Tetragonal CsTiICl2 from first principles

This crystal was built from CsTiCl3 (Pm-3m; itself a randomly generated crystal) by replacing 33.3% of the Cl by I in an ordered pattern.

How was it computed?
PBEsol: plane-wave DFT (GPAW), gave the structure
SevenNet-l3i5: machine-learned potential, relaxed for itself
RPBE: plane-wave DFT (VASP), at the PBEsol geometry

Computing times, on virtual CPUs of a shared server
Method | k-points | One run
PBEsol (GPAW) | 8×8×8 | 2.2 min on 8 CPUs
RPBE (VASP) | 8×8×8 | not given
SevenNet-l3i5 | n/a | under 1 s on 1 CPU
One run is the wall time to compute the 5-atom cell from scratch, at fixed geometry with those k-points, plus any analysis of its bands, orbitals and charges, which differs between methods.

The density of states is a broadened average over interpolated bands, and can be 20% or more from the value at the Fermi level itself. PBEsol often misses the gap of magnetic compounds like this one. The formation energy's elemental references include the I2 molecule. Bulk CsTiICl2 was computed with parallel spins. At its relaxed geometry under PBEsol, one antiparallel start ends about 35 meV per magnetic atom higher, and no other order was tried.

What does the calculation predict?
Property | PBEsol | SevenNet-l3i5 | RPBE
Formation energy (eV/atom) | −1.475 | −1.408 | n/a
Spin moment per atom (μB) | 0.40 | n/a | 0.40
Volume per atom (Å³) | 29.22 | 31.81 | n/a
Bulk modulus (GPa) | n/a | 26 | n/a
Density of states within 0.4 eV of E_F (states/eV per atom) | 0.62 | n/a | 0.57

It has no band gap in PBEsol, and the states at the Fermi level are mainly Ti d.

What is known of its stability?
At 0 K, SevenNet-l3i5 finds a vibration that is very soft or unstable.

Where are the atoms?
data_CsTiICl2
_symmetry_space_group_name_H-M 'P4/mmm'
_symmetry_Int_Tables_number 123
_cell_length_a 5.067
_cell_length_b 5.067
_cell_length_c 5.692
_cell_angle_alpha 90
_cell_angle_beta 90
_cell_angle_gamma 90
loop_
_atom_site_label
_atom_site_fract_x
_atom_site_fract_y
_atom_site_fract_z
I1 0.5 0.5 0
Cl1 0 0.5 0.5
Ti1 0.5 0.5 0.5
Cs1 0 0 0